Relaxed structures: amorphous Sn50Ge28W17Al5 oxide

A learned potential made each cell by melting and quenching, and DFT then relaxed it at 0 K.

A cell of the glass, with its volume free (Al2Ge9O68Sn16W5), relaxed in r2SCAN+rVV10:
100
Lattice="10.9208 0 0 0 10.9208 0 0 0 10.9208" pbc="T T T"
Ge 3.229 7.43 0.052
O 6.27 10.34 0.094
O 2.665 3.714 0.542
O 10.903 4.006 0.543
Sn 8.162 6.421 0.49
O 1.658 6.743 0.513
O 10.156 6.555 0.699
O 3.999 8.826 0.659
O 9.01 10.782 0.74
Al 4.588 10.495 0.769
O 0.331 8.769 0.886
O 4.951 1.612 1.022
O 6.433 7.215 1.003
Ge 10.771 10.43 0.969
O 0.764 0.979 1.285
O 3.722 6.259 1.567
Sn 8.081 1.666 1.661
O 8.4 5.016 1.946
Al 0.609 7.279 2.071
Ge 5.298 6.755 2.239
O 9.701 2.342 2.528
Sn 10.283 4.301 2.498
Sn 2.805 4.528 2.502
O 4.687 10.562 2.588
O 7.02 0.441 2.727
O 6.834 2.876 2.741
O 0.968 5.563 2.658
O 5.533 5.21 2.931
O 8.082 8.711 2.916
O 10.561 10.404 2.863
Sn 5.185 1.641 3.043
O 1.113 3.122 3.021
O 2.007 8.166 3.047
W 0.732 1.306 3.184
O 3.805 3.005 3.162
Sn 6.356 9.607 3.394
O 10.346 7.512 3.494
O 5.226 7.927 3.532
O 2.288 0.72 3.563
Sn 7.223 4.607 3.7
Ge 9.55 9.104 3.896
O 9.287 4.603 4.268
O 2.916 5.08 4.528
O 8.67 10.448 4.724
O 7.449 6.487 4.773
W 2.142 8.71 4.753
O 5.538 1.075 4.917
O 10.908 1.331 4.896
O 0.629 9.477 5.114
O 6.18 4.112 5.315
O 3.425 9.865 5.254
Sn 9.43 6.264 5.383
O 6.167 9.466 5.42
O 8.356 2.224 5.524
Ge 9.362 0.848 5.578
O 9.322 8.225 5.72
O 2.186 7.242 5.818
O 0.323 5.538 5.901
W 2.07 5.256 6.054
Sn 6.375 7.547 6.07
Sn 6.47 2.424 6.158
Sn 4.863 10.727 6.464
O 1.827 3.447 6.567
O 4.136 1.786 6.817
O 4.55 7.734 6.83
O 9.966 10.788 7.019
O 8.785 5.57 7.145
O 6.618 0.707 7.26
O 3.204 5.459 7.495
Ge 2.674 2.266 7.561
O 6.061 5.881 7.639
Sn 9.019 9.048 7.597
O 7.261 8.28 7.683
O 1.66 0.811 7.907
O 6.889 3.361 7.989
Ge 4.473 6.546 8.104
O 4.067 10.052 8.12
O 9.127 2.112 8.244
Ge 7.539 5.011 8.197
O 10.548 8.118 8.375
Sn 10.588 0.949 8.655
Sn 7.363 1.553 8.985
O 2.957 3.102 9.139
O 8.357 10.516 9.111
O 0.494 2.715 9.232
O 5.319 1.726 9.326
O 0.933 5.486 9.293
Sn 2.493 10.276 9.258
O 2.16 8.329 9.57
O 7.997 5.264 9.833
O 4.254 6.554 9.807
O 0.4 10.578 9.962
Sn 0.27 7.476 10.093
W 1.217 3.986 10.212
O 8.5 8.199 10.441
W 4.369 2.622 10.523
O 3.316 0.417 10.674
O 5.279 4.046 10.723
Ge 7.839 9.767 10.667
O 7.776 2.229 10.771

A cell of the glass, with its volume free (Ge9O68Sn16W6), relaxed in r2SCAN+rVV10:
99
Lattice="11.1134 0 0 0 11.1134 0 0 0 11.1134" pbc="T T T"
O 1.778 8.227 0.018
O 9.03 0.347 0.207
O 3.552 1.882 0.314
O 0.29 1.512 0.442
O 6.567 1.752 0.507
O 7.309 8.01 0.489
Sn 3.289 9.353 0.534
Ge 6.87 6.244 0.72
W 9.272 9.3 0.939
O 8.302 5.396 1.109
O 0.859 5.822 1.138
O 9.872 7.645 1.324
O 4.678 10.749 1.263
O 2.208 10.847 1.304
W 7.965 1.352 1.385
O 10.786 10.098 1.522
O 8.823 2.906 1.568
W 3.752 1.057 1.937
O 5.572 6.082 1.917
O 7.977 10.308 1.943
W 0.602 0.68 2.01
Ge 11.099 6.76 2.326
O 3.452 8.456 2.512
O 2.019 1.728 2.654
Sn 8.702 4.547 2.846
O 10.327 1.289 2.94
O 4.839 2.048 2.969
O 7.362 1.213 3.17
O 0.837 7.925 3.27
O 10.156 5.79 3.398
O 5.816 9.435 3.367
O 6.809 3.952 3.473
Ge 5.951 5.56 3.564
O 7.538 6.396 3.724
O 0.992 10.643 3.698
O 3.57 10.974 3.664
O 9.143 8.845 3.783
W 4.165 9.162 3.982
Sn 7.568 10.348 3.967
O 9.663 3.403 4.195
O 4.571 5.29 4.525
Sn 11.011 9.166 4.497
Sn 6.195 2.256 4.61
O 9.151 0.208 4.908
W 9.892 1.881 5.119
O 4.539 7.803 5.145
O 6.216 0.27 5.223
Sn 2.103 0.421 5.227
O 0.582 1.806 5.206
Sn 8.445 7.447 5.224
O 7.257 9.044 5.536
O 3.46 1.753 5.628
O 2.988 9.692 5.625
O 7.949 2.419 5.72
O 1.986 6.79 5.845
O 10.366 7.801 5.91
O 0.211 10.44 6.059
O 5.541 3.266 6.15
Sn 3.837 6.1 6.223
O 7.652 6.193 6.412
Ge 3.955 2.939 6.835
O 2.988 4.39 6.869
O 9.93 2.146 6.998
Sn 6.734 10.449 6.954
Sn 0.623 6.905 7.202
O 10.545 5.34 7.396
O 2.107 0.112 7.587
Ge 8.184 2.474 7.565
Sn 3.235 9.448 7.718
O 5.221 5.585 7.786
O 8.453 9.865 7.774
O 5.048 10.089 7.801
Ge 0.486 10.416 7.777
O 7.158 1.062 7.965
O 3.444 7.478 7.996
O 1.145 8.783 8.009
O 7.998 4.044 8.25
Sn 7.21 5.86 8.279
O 4.346 2.174 8.378
O 6.343 7.752 8.784
O 10.728 0.08 9.039
O 1.574 2.358 9.093
Ge 10.139 5.356 9.125
O 8.947 1.943 9.34
Sn 8.539 11.059 9.336
O 8.774 6.384 9.416
O 0.487 6.496 9.39
Sn 4.519 6.548 9.44
Sn 3.104 1.239 9.524
Sn 10.875 2.187 9.706
O 3.167 10.354 9.78
O 6.773 10.41 10.149
O 10.572 4.074 10.182
Ge 6.405 8.756 10.223
O 6.144 5.651 10.327
O 9.351 9.224 10.304
O 3.047 5.69 10.409
O 4.736 8.233 10.737
Ge 1.581 6.535 10.809

A cell of the glass, with its volume free (Al2Ge9O68Sn16W5), relaxed in r2SCAN+rVV10:
100
Lattice="11.3052 0 0 0 11.3052 0 0 0 11.3052" pbc="T T T"
W 7.317 8.478 0.031
W 2.933 0.65 0.105
O 2.851 2.513 0.073
Ge 8.467 0.448 0.348
O 6.564 6.865 0.288
Sn 10.805 6.911 0.25
O 3.231 8.585 0.268
Ge 7.17 3.226 0.457
O 8.991 8.063 0.466
Ge 4.112 3.621 0.832
O 10.555 5.064 0.894
O 1.518 6.337 0.864
O 7.41 1.623 1.103
O 4.222 5.383 1.109
O 6.627 9.428 1.426
O 9.195 10.739 1.526
O 7.3 4.37 1.732
Sn 3.14 7.207 1.668
O 2.98 0.111 1.858
Sn 6.151 5.894 2.132
O 10.844 7.375 2.246
O 4.06 2.877 2.398
Sn 0.423 5.448 2.49
O 0.484 10.75 2.546
O 4.987 7.52 2.607
O 7.69 7.13 2.808
O 2.666 8.869 3.025
O 0.902 3.631 3.081
Ge 2.061 10.53 3.137
Al 9.411 7.242 3.325
Sn 6.578 8.786 3.266
Sn 9.957 10.934 3.307
O 9.995 1.627 3.376
O 2.323 6.273 3.409
O 9.997 5.503 3.694
O 7.225 10.617 3.742
O 5.543 4.953 3.786
O 9.413 9.029 3.809
Ge 4.929 3.344 3.867
O 6.001 1.967 4.017
Ge 11.288 2.558 4.077
Sn 2.353 7.786 4.737
Ge 6.5 0.489 4.809
O 0.437 7.721 4.906
O 2.269 10.78 4.87
O 6.292 7.945 5.012
O 1.086 1.717 5.082
O 3.837 3.337 5.24
O 8.932 7.099 5.257
O 10.729 10.717 5.307
O 10.515 3.455 5.497
Sn 9.293 5.134 5.507
O 7.968 1.124 5.603
O 5.272 10.886 5.627
Sn 10.281 8.789 5.694
O 7.631 4.122 5.758
Al 0.82 0.279 6.004
O 3.529 8.517 6.077
Ge 7.552 2.554 6.529
O 8.424 9.293 6.514
W 7.237 7.928 6.566
Sn 3.577 10.5 6.617
Ge 4.191 2.612 6.78
O 5.743 6.212 6.833
O 3.296 1.195 7.124
O 5.912 2.31 7.057
O 1.576 3.635 7.193
O 1.565 10.547 7.256
O 11.061 1.313 7.376
W 11.242 3.209 7.359
O 10.083 4.921 7.358
O 10.988 8.131 7.459
O 8.216 6.797 7.642
O 6.102 8.793 7.605
O 8.768 2.629 7.854
O 4.16 4.008 7.956
O 7.492 0.268 8.095
W 5.357 5.348 8.294
O 4.291 10.236 8.533
Sn 9.363 0.714 8.59
O 10.251 10.249 8.605
O 2.211 8.25 8.75
Sn 9.597 7.964 8.839
O 6.953 4.814 8.867
Sn 0.841 9.635 8.904
Sn 6.327 10.335 9.011
O 10.904 3.486 9.114
Sn 9.049 4.483 9.152
O 4.548 6.528 9.366
O 7.893 8.652 9.478
Sn 3.851 8.458 9.722
O 9.692 6.226 9.856
O 11.117 8.39 10.217
O 5.652 8.955 10.297
O 1.768 11.09 10.337
O 9.668 1.016 10.499
O 8.387 3.362 10.565
O 7.423 10.651 10.745
O 4.502 0.308 10.836
O 5.495 3.32 11.098

A cell of the glass, with its volume free (Al2Ge8O67Sn15W6), relaxed in r2SCAN+rVV10:
98
Lattice="10.8492 0 0 0 10.8492 0 0 0 10.8492" pbc="T T T"
O 4.097 2.392 0.11
O 10.298 6.25 0.217
O 0.345 1.556 0.447
O 2.246 5.996 0.38
Sn 2.365 1.493 0.519
O 6.377 8.457 0.556
O 0.109 9.541 0.577
W 5.51 3.235 0.829
W 0.8 4.814 0.842
Sn 9.815 8.021 1.081
Sn 9.77 0.307 1.199
O 10.019 3.759 1.308
O 1.854 3.492 1.498
Sn 3.87 6.683 1.548
O 3.448 8.782 1.48
O 4.845 4.823 1.627
O 8.534 9.625 1.662
O 7.331 4.241 1.822
O 8.156 7.104 1.966
O 3.008 0.635 2.147
O 8.435 1.619 2.12
O 5.894 2.041 2.105
Ge 7.078 8.711 2.173
O 0.56 5.69 2.474
W 8.703 3.523 2.588
O 5.315 7.201 2.845
Al 3.178 9.924 2.821
O 6.155 10.22 2.803
O 10.529 0.276 3.039
O 3.068 5.778 3.239
O 10.202 8.1 3.193
Al 6.925 1.178 3.291
O 9.305 4.917 3.601
O 1.742 9.255 3.608
Sn 1.554 4.496 3.755
Ge 0.004 9.642 3.818
O 3.049 3.168 3.945
Sn 5.063 5.464 3.888
Sn 8.644 6.808 3.95
O 7.436 8.443 4.009
O 7.794 2.744 4.151
O 0.238 3.005 4.263
O 3.962 9.497 4.432
O 5.383 1.118 4.51
O 7.019 5.708 4.593
O 7.736 0.151 4.752
O 5.406 3.644 4.769
Sn 5.931 9.612 4.776
W 3.979 2.15 5.091
O 2.772 0.825 5.267
O 0.192 9.942 5.54
O 0.921 5.146 5.566
O 4.163 5.854 5.621
O 9.831 7.016 5.591
Sn 2.199 9.677 5.623
Sn 7.206 3.997 5.781
Ge 10.44 3.092 5.903
O 5.706 8.091 6.116
O 9.574 1.497 6.197
O 9.144 4.2 6.275
O 1.578 7.779 6.341
W 7.982 0.695 6.486
O 6.064 10.541 6.642
W 0.364 6.51 6.658
O 3.785 2.781 6.788
Ge 5.337 6.435 6.752
O 7.084 2.183 6.89
O 6.505 5.234 7.231
O 0.679 2.948 7.307
O 2.882 9.933 7.5
O 8.536 10.301 7.702
O 1.769 5.592 7.893
O 4.269 7.277 7.917
Sn 5.208 9.174 7.871
Sn 2.48 3.619 8.102
O 10.098 6.232 8.086
O 0.307 0.292 8.528
O 6.761 8.103 8.458
O 0.126 8.786 8.518
Ge 1.588 9.821 8.827
O 9.121 3.235 9.143
Ge 9.67 9.89 9.087
O 3.842 4.57 9.16
Sn 10.727 2.096 9.348
Sn 3.063 6.378 9.263
O 1.952 2.238 9.433
Sn 9.294 5.163 9.55
O 2.374 8.284 9.573
O 4.902 9.927 9.655
O 0.483 4.321 9.937
O 8.871 8.488 10.048
O 9.158 0.471 10.076
O 7.598 5.989 10.1
Ge 7.235 7.708 10.053
O 2.469 10.547 10.297
O 6.603 3.25 10.366
O 4.411 7.249 10.55
Ge 3.675 9.087 10.579

A cell of the glass, with its volume free (Al2Ge9O68Sn16W5), relaxed in r2SCAN+rVV10:
100
Lattice="10.9661 0 0 0 10.9661 0 0 0 10.9661" pbc="T T T"
O 9.245 3.84 0.235
Sn 7.901 5.448 0.322
Ge 3.659 0.043 0.466
O 2.448 1.343 0.534
O 5.333 0.455 0.745
O 10.172 1.145 0.889
Sn 8.301 2.079 0.851
O 3.705 4.338 0.955
O 6.772 3.481 1.103
O 5.99 5.837 1.094
O 0.688 4.375 1.23
O 6.036 8.771 1.18
Sn 0.807 2.333 1.287
Sn 2.254 5.678 1.36
O 7.829 0.133 1.584
O 3.366 9.779 1.603
O 0.925 7.187 1.658
W 9.888 10.259 1.694
O 3.616 7.208 1.76
O 0.663 9.924 1.776
W 5.158 3.871 1.935
Ge 5.402 7.282 1.917
Ge 6.236 10.371 1.853
O 8.783 5.757 2.24
O 9.176 8.711 2.365
O 4.643 2.222 2.525
Sn 2.14 8.632 2.656
O 8.71 2.523 2.753
Sn 10.237 7.16 3.02
O 0.975 2.261 3.187
O 2.55 5.226 3.319
O 9.898 0.157 3.394
O 5.318 4.699 3.419
O 6.097 7.382 3.492
Sn 9.049 4.186 3.642
O 5.694 10.463 3.585
O 10.734 5.314 3.807
O 0.752 8.162 4.022
O 3.012 0.298 4.328
Sn 4.738 1.26 4.281
O 3.424 8.586 4.315
Ge 1.388 5.203 4.552
O 9.015 7.222 4.713
Ge 9.581 0.992 4.918
Sn 1.746 1.717 4.903
O 6.37 2.14 4.878
O 7.619 4.72 4.935
Sn 5.446 8.521 4.923
O 9.605 2.788 5.213
O 3.534 2.695 5.279
O 1.156 3.692 5.422
O 8.233 0.234 5.619
O 0.193 0.854 5.86
Ge 6.812 3.466 5.905
O 1.541 6.282 5.888
O 4.543 7.024 6.013
O 7.049 8.751 6.009
Sn 2.659 7.897 6.081
W 8.612 6.5 6.304
O 9.697 5.087 6.405
O 1.391 9.46 6.487
O 5.405 4.201 6.701
O 4.295 9.477 6.75
Al 7.817 10.061 6.919
Sn 10.857 3.533 6.98
O 6.98 6.178 6.953
Sn 3.69 3.216 7.246
O 3.983 1.107 7.347
O 7.612 2.761 7.282
Al 5.185 5.956 7.288
O 1.677 2.543 7.514
O 9.556 10.206 7.475
O 6.417 0.042 7.641
O 9.421 7.414 7.599
O 3.475 5.2 7.7
W 0.309 9.989 7.815
O 2.473 7.647 8.081
W 4.76 10.586 8.069
O 0.68 5.066 8.268
Ge 2.173 6.022 8.567
O 7.703 8.977 8.582
O 9.797 3.38 8.653
O 0.899 0.354 8.827
O 5.295 6.794 8.833
Ge 8.019 3.192 8.932
O 0.207 8.67 9.016
O 3.799 2.95 9.217
Ge 6.344 8.047 9.316
Sn 2.242 1.775 9.38
O 7.34 4.705 9.472
O 5.215 9.402 9.488
O 3.476 0.064 9.619
Sn 9.288 8.104 9.633
O 7.763 1.773 9.93
Sn 10.906 4.629 10.192
O 0.79 2.784 10.262
O 1.861 5.808 10.302
O 9.774 6.293 10.437
O 7.531 7.384 10.495
O 9.553 9.632 10.931
